Relaxed structures from a DFT study of AlMe3 adsorbed on bare IrO2(110)

They can include metastable forms and reference structures, such as a clean host or a free molecule. Learned potentials proposed many of the starting structures, and made any amorphous part.

A slab (AlC3H9Ir36O72), relaxed in rev-vdW-DF2 with the first 36 atoms held:
121
Lattice="11.4679 0 0 -4.4021 10.5894 0 0 0 30.192" pbc="T T F"
O 0 0 5.032
O 8.823 1.765 5.032
O 6.178 3.529 5.032
O 3.533 5.295 5.032
O 0.888 7.06 5.032
O -1.757 8.824 5.032
O 2.413 0.752 6.25
Ir 4.411 0.883 6.25
Ir 10.146 0.883 6.25
O 6.41 1.012 6.25
O -0.232 2.517 6.25
Ir 1.766 2.648 6.25
Ir 7.501 2.648 6.25
O 3.765 2.778 6.25
O 8.592 4.282 6.25
Ir -0.879 4.412 6.25
Ir 4.855 4.412 6.25
O 1.12 4.542 6.25
O 5.946 6.046 6.25
Ir 2.21 6.177 6.25
Ir 7.944 6.177 6.25
O -1.526 6.307 6.25
O 3.301 7.812 6.25
Ir -0.435 7.941 6.25
Ir 5.3 7.941 6.25
O 7.297 8.072 6.25
O 0.656 9.577 6.25
Ir -3.08 9.707 6.25
Ir 2.655 9.707 6.25
O 4.653 9.837 6.25
O 0 0 7.467
O 8.823 1.765 7.467
O 6.178 3.529 7.467
O 3.533 5.295 7.467
O 0.888 7.06 7.467
O -1.757 8.824 7.467
O 4.254 0.64 8.189
O 1.612 2.417 8.192
O -1.038 4.18 8.196
O 7.791 5.94 8.196
O 5.145 7.711 8.192
O 2.491 9.469 8.189
O 6.772 1.555 9.327
O 4.128 3.319 9.327
O 1.477 5.083 9.333
O -1.168 6.843 9.34
O 7.659 8.61 9.333
O 5.014 10.38 9.327
Ir 3.039 1.68 9.406
Ir 8.769 1.682 9.427
Ir 0.391 3.447 9.407
Ir 6.123 3.448 9.427
Ir 3.476 5.212 9.432
Ir 9.212 5.213 9.416
Ir 0.831 6.976 9.434
Ir 6.566 6.979 9.408
Ir -1.813 8.74 9.434
Ir 3.918 8.746 9.406
Ir 1.278 10.508 9.41
Ir 7.011 10.505 9.432
O 1.944 0.046 9.527
O -0.699 1.809 9.51
O 8.119 3.575 9.498
O 5.472 5.343 9.51
O 2.829 7.108 9.527
O 0.185 8.871 9.531
O 4.464 0.957 10.634
O 1.826 2.717 10.621
O -0.879 4.39 10.636
O 7.925 6.168 10.636
O 5.341 8.024 10.621
O 2.703 9.784 10.634
O 8.708 1.581 11.394
O 6.053 3.353 11.394
O 3.417 5.126 11.401
O 0.781 6.894 11.402
O -1.869 8.662 11.402
O 6.954 10.418 11.401
Ir 1.661 2.455 12.548
O 8.47 4.101 12.509
Ir 5.163 7.771 12.548
Ir 4.295 0.697 12.572
Ir 10.031 0.704 12.638
O -0.322 2.324 12.593
Ir 7.381 2.468 12.621
Ir -0.984 4.223 12.589
Ir 4.735 4.238 12.638
O 5.803 5.889 12.593
Ir 2.092 5.994 12.642
Ir 7.81 6.007 12.589
O -1.645 6.128 12.625
Ir -0.554 7.763 12.633
Ir -3.203 9.527 12.642
Ir 2.528 9.529 12.572
O 2.307 0.573 12.654
O 6.292 0.836 12.719
O 3.651 2.594 12.716
O 1.019 4.347 12.679
O 3.176 7.645 12.654
O 7.156 7.904 12.679
O 0.54 9.402 12.661
O 4.526 9.662 12.716
O 8.739 1.656 13.816
O 6.11 3.411 13.816
O 3.43 5.137 13.818
O 0.751 6.862 13.823
O -1.887 8.622 13.823
O 6.96 10.434 13.818
H 9.775 3.606 14.351
H 7.511 5.117 14.351
H -0.598 5.211 14.68
H 8.573 6.744 14.681
C -1.01 4.234 15.004
C 7.83 5.988 15.006
H -0.212 3.586 15.384
H 6.926 6.476 15.386
Al 8.966 4.844 16.166
C 8.724 4.442 18.051
H 8.413 3.391 18.166
H 7.955 5.072 18.518
H -1.805 4.563 18.611

A slab (AlC3H9Ir36O72), relaxed in vdW-DF2 with the first 36 atoms held:
121
Lattice="11.7722 0 0 -4.5189 10.8703 0 0 0 30.993" pbc="T T F"
O 0 0 5.166
O 9.057 1.812 5.166
O 6.342 3.623 5.166
O 3.626 5.435 5.166
O 0.911 7.247 5.166
O -1.804 9.058 5.166
O 2.477 0.772 6.416
Ir 4.528 0.906 6.416
Ir 10.415 0.906 6.416
O 6.58 1.039 6.416
O -0.238 2.584 6.416
Ir 1.813 2.718 6.416
Ir 7.7 2.718 6.416
O 3.865 2.851 6.416
O 8.82 4.396 6.416
Ir -0.902 4.529 6.416
Ir 4.984 4.529 6.416
O 1.15 4.662 6.416
O 6.104 6.207 6.416
Ir 2.269 6.341 6.416
Ir 8.155 6.341 6.416
O -1.566 6.474 6.416
O 3.389 8.019 6.416
Ir -0.446 8.152 6.416
Ir 5.44 8.152 6.416
O 7.491 8.287 6.416
O 0.674 9.831 6.416
Ir -3.161 9.964 6.416
Ir 2.725 9.964 6.416
O 4.776 10.098 6.416
O 0 0 7.665
O 9.057 1.812 7.665
O 6.342 3.623 7.665
O 3.626 5.435 7.665
O 0.911 7.247 7.665
O -1.804 9.058 7.665
O 4.394 0.7 8.413
O 1.676 2.517 8.416
O -1.043 4.328 8.423
O 8.023 6.133 8.423
O 5.307 7.949 8.416
O 2.586 9.761 8.413
O 6.964 1.615 9.599
O 4.25 3.427 9.599
O 1.531 5.238 9.606
O -1.185 7.046 9.612
O 7.875 8.859 9.605
O 5.16 10.675 9.599
Ir 3.133 1.747 9.665
Ir 9.016 1.748 9.684
Ir 0.416 3.561 9.669
Ir 6.299 3.561 9.684
O 8.35 3.693 9.747
Ir 3.584 5.372 9.687
Ir 9.472 5.374 9.678
Ir 0.868 7.183 9.69
Ir 6.755 7.186 9.669
Ir -1.847 8.994 9.69
Ir 4.037 8.999 9.665
Ir 1.326 10.808 9.668
Ir 7.211 10.806 9.687
O 2.011 0.07 9.766
O -0.704 1.881 9.755
O 5.633 5.507 9.755
O 2.92 7.319 9.766
O 0.206 9.13 9.769
O 4.583 0.983 10.927
O 1.875 2.79 10.918
O -0.884 4.537 10.937
O 8.155 6.361 10.937
O 5.483 8.237 10.918
O 2.776 10.044 10.927
O 8.967 1.667 11.706
O 6.243 3.485 11.706
O 3.538 5.306 11.712
O 0.831 7.122 11.713
O -1.888 8.937 11.713
O 7.167 10.739 11.712
Ir 4.439 0.765 12.921
Ir 1.733 2.572 12.9
O 8.725 4.255 12.878
Ir -0.981 4.386 12.927
Ir 8.052 6.213 12.927
Ir 5.336 8.023 12.9
Ir 2.629 9.829 12.921
O 2.397 0.639 13.012
Ir 10.326 0.769 12.991
O -0.304 2.436 12.956
Ir 7.607 2.579 12.976
Ir 4.892 4.396 12.991
O 1.076 4.515 13.035
O 5.992 6.089 12.956
Ir 2.18 6.203 12.995
O -1.656 6.34 12.994
O 3.296 7.894 13.012
Ir -0.536 8.018 12.988
O 7.383 8.162 13.035
O 0.586 9.701 13.016
Ir -3.255 9.83 12.995
O 6.489 0.904 13.07
O 3.777 2.711 13.071
O 4.68 9.964 13.071
O 8.991 1.728 14.19
O 6.29 3.53 14.19
O 3.551 5.319 14.193
O 0.815 7.108 14.197
O -1.896 8.916 14.197
O 7.174 10.756 14.193
H -1.599 3.899 14.819
H 7.839 5.458 14.818
H -0.482 5.357 15.253
H 8.755 7.05 15.254
C -0.988 4.444 15.583
C 8.106 6.231 15.584
H -0.255 3.736 15.966
H 7.17 6.635 15.965
Al 9.266 5.069 16.719
C 9.001 4.649 18.612
H 8.588 3.639 18.71
H 8.306 5.338 19.096
H -1.827 4.664 19.163

A slab (AlC3H9Ir36O72), relaxed in rev-vdW-DF2 with the first 36 atoms held:
121
Lattice="11.4679 0 0 -4.4021 10.5894 0 0 0 30.192" pbc="T T F"
O 0 0 5.032
O 8.823 1.765 5.032
O 6.178 3.529 5.032
O 3.533 5.295 5.032
O 0.888 7.06 5.032
O -1.757 8.824 5.032
O 2.413 0.752 6.25
Ir 4.411 0.883 6.25
Ir 10.146 0.883 6.25
O 6.41 1.012 6.25
O -0.232 2.517 6.25
Ir 1.766 2.648 6.25
Ir 7.501 2.648 6.25
O 3.765 2.778 6.25
O 8.592 4.282 6.25
Ir -0.879 4.412 6.25
Ir 4.855 4.412 6.25
O 1.12 4.542 6.25
O 5.946 6.046 6.25
Ir 2.21 6.177 6.25
Ir 7.944 6.177 6.25
O -1.526 6.307 6.25
O 3.301 7.812 6.25
Ir -0.435 7.941 6.25
Ir 5.3 7.941 6.25
O 7.297 8.072 6.25
O 0.656 9.577 6.25
Ir -3.08 9.707 6.25
Ir 2.655 9.707 6.25
O 4.653 9.837 6.25
O 0 0 7.467
O 8.823 1.765 7.467
O 6.178 3.529 7.467
O 3.533 5.295 7.467
O 0.888 7.06 7.467
O -1.757 8.824 7.467
O 4.577 1.127 8.187
O 1.923 2.889 8.188
O -0.726 4.661 8.193
O 8.086 6.397 8.205
O 5.474 8.19 8.188
O 2.805 9.914 8.196
O 2.058 0.215 9.318
O -0.592 1.986 9.323
O 8.235 3.751 9.315
O 5.586 5.519 9.321
O 2.955 7.28 9.313
O 0.301 9.043 9.333
Ir 0.063 0.091 9.425
Ir 5.796 0.087 9.403
Ir 3.146 1.851 9.402
Ir 8.879 1.861 9.428
Ir 0.497 3.621 9.405
Ir 6.241 3.618 9.415
Ir -2.148 5.391 9.424
Ir 3.587 5.388 9.416
Ir 0.954 7.151 9.431
Ir 6.672 7.153 9.424
Ir -1.694 8.915 9.442
Ir 4.056 8.901 9.414
O 6.885 1.725 9.514
O 4.237 3.49 9.525
O 1.592 5.256 9.524
O -1.049 7.021 9.549
O 7.777 8.784 9.528
O 5.13 10.552 9.52
O 4.379 0.824 10.619
O 1.715 2.579 10.621
O -0.919 4.36 10.636
O 5.344 7.984 10.644
O 2.624 9.648 10.627
O 7.887 6.121 10.668
O 0.133 0.217 11.397
O 8.945 1.996 11.404
O 6.335 3.719 11.363
O 3.646 5.521 11.37
O 1.054 7.263 11.412
O -1.616 9.03 11.424
Ir 4.563 1.11 12.547
Ir 1.915 2.885 12.546
Ir 4.968 4.58 12.499
Ir 2.818 9.972 12.546
Ir 10.294 1.146 12.634
Ir 7.68 2.904 12.647
O 3.89 2.97 12.587
Ir -0.706 4.671 12.561
Ir 8.125 6.441 12.615
O -1.344 6.55 12.65
Ir -0.224 8.168 12.638
Ir -2.963 9.971 12.629
O 4.797 10.11 12.593
O 2.556 0.987 12.677
O 6.556 1.262 12.662
O -0.079 2.776 12.697
O 8.768 4.546 12.739
O 1.29 4.777 12.673
Ir 2.383 6.442 12.663
O 3.464 8.084 12.726
Ir 5.45 8.224 12.746
O 7.449 8.315 12.695
O 0.84 9.819 12.719
O 6.098 6.272 13.001
O 0.148 0.284 13.809
O 8.972 2.002 13.822
O 1.058 7.275 13.845
O 6.256 3.854 13.895
O 3.827 5.488 13.925
O -1.545 9.141 13.896
Al 5.556 5.413 14.68
C 5.435 8.472 14.794
H -2.479 7.627 15.01
H 5.363 9.546 15.021
C -1.909 8.57 15.149
H 4.565 7.959 15.235
H 6.364 8.098 15.253
H -0.991 8.346 15.711
H -2.538 9.291 15.692
C 5.997 5.654 16.551
H 7.018 6.047 16.677
H 5.963 4.673 17.052
H 5.306 6.333 17.066

A slab (AlC3H9Ir36O72), relaxed in vdW-DF2 with the first 36 atoms held:
121
Lattice="11.7722 0 0 -4.5189 10.8703 0 0 0 30.993" pbc="T T F"
O 0 0 5.166
O 9.057 1.812 5.166
O 6.342 3.623 5.166
O 3.626 5.435 5.166
O 0.911 7.247 5.166
O -1.804 9.058 5.166
O 2.477 0.772 6.416
Ir 4.528 0.906 6.416
Ir 10.415 0.906 6.416
O 6.58 1.039 6.416
O -0.238 2.584 6.416
Ir 1.813 2.718 6.416
Ir 7.7 2.718 6.416
O 3.865 2.851 6.416
O 8.82 4.396 6.416
Ir -0.902 4.529 6.416
Ir 4.984 4.529 6.416
O 1.15 4.662 6.416
O 6.104 6.207 6.416
Ir 2.269 6.341 6.416
Ir 8.155 6.341 6.416
O -1.566 6.474 6.416
O 3.389 8.019 6.416
Ir -0.446 8.152 6.416
Ir 5.44 8.152 6.416
O 7.491 8.287 6.416
O 0.674 9.831 6.416
Ir -3.161 9.964 6.416
Ir 2.725 9.964 6.416
O 4.776 10.098 6.416
O 0 0 7.665
O 9.057 1.812 7.665
O 6.342 3.623 7.665
O 3.626 5.435 7.665
O 0.911 7.247 7.665
O -1.804 9.058 7.665
O 4.668 1.111 8.411
O 1.943 2.92 8.412
O -0.774 4.742 8.419
O 8.27 6.519 8.432
O 5.589 8.363 8.413
O 2.848 10.131 8.42
O 2.097 0.196 9.597
O -0.623 2.016 9.6
O 8.437 3.828 9.592
O 5.717 5.641 9.597
O 3.018 7.448 9.59
O 0.294 9.258 9.612
Ir 0.047 0.067 9.681
Ir 5.933 0.062 9.661
O 7.051 1.742 9.749
Ir 3.212 1.874 9.661
Ir 9.097 1.885 9.682
Ir 0.492 3.692 9.665
Ir 6.39 3.688 9.668
Ir -2.223 5.51 9.684
Ir 3.664 5.504 9.671
Ir 0.962 7.315 9.686
Ir 6.828 7.318 9.688
Ir -1.757 9.125 9.702
Ir 4.15 9.108 9.676
O 4.331 3.554 9.759
O 1.615 5.368 9.76
O -1.096 7.18 9.789
O 7.964 8.99 9.769
O 5.248 10.803 9.759
O 4.492 0.84 10.914
O 1.757 2.643 10.917
O -0.948 4.472 10.934
O 5.47 8.169 10.935
O 2.692 9.898 10.924
O 8.085 6.276 10.967
O 0.099 0.167 11.71
O 9.146 1.997 11.719
O 6.463 3.761 11.669
O 3.706 5.609 11.68
O 1.047 7.401 11.73
O -1.698 9.213 11.743
Ir 5.049 4.623 12.834
Ir 4.64 1.071 12.9
Ir 1.919 2.898 12.901
O 3.948 2.981 12.935
Ir -0.77 4.731 12.919
Ir 2.85 10.172 12.901
O 2.578 0.95 13.037
Ir 10.523 1.115 12.991
O 6.686 1.229 13.024
Ir 7.842 2.914 13.003
O 1.281 4.841 13.041
Ir 8.297 6.548 12.976
Ir 2.404 6.551 13.025
O -1.421 6.661 13.018
Ir -0.269 8.318 12.998
Ir -3.088 10.176 12.984
O 4.881 10.32 12.955
O -0.125 2.786 13.058
O 8.955 4.604 13.106
O 3.518 8.236 13.097
Ir 5.554 8.386 13.133
O 7.603 8.475 13.07
O 0.821 10.013 13.08
O 6.218 6.371 13.412
O 0.106 0.228 14.188
O 9.165 1.992 14.203
O 1.046 7.405 14.228
O 6.346 3.892 14.287
O 3.915 5.537 14.324
O -1.626 9.33 14.284
Al 5.655 5.454 15.071
C 5.531 8.681 15.225
H 5.428 9.748 15.416
H -2.545 7.898 15.53
C -1.957 8.822 15.601
H 4.683 8.149 15.662
H 6.466 8.336 15.67
H -1.025 8.618 16.13
H -2.54 9.584 16.121
C 6.12 5.783 16.933
H 7.12 6.219 17.021
H 5.417 6.452 17.432
H 6.133 4.831 17.471
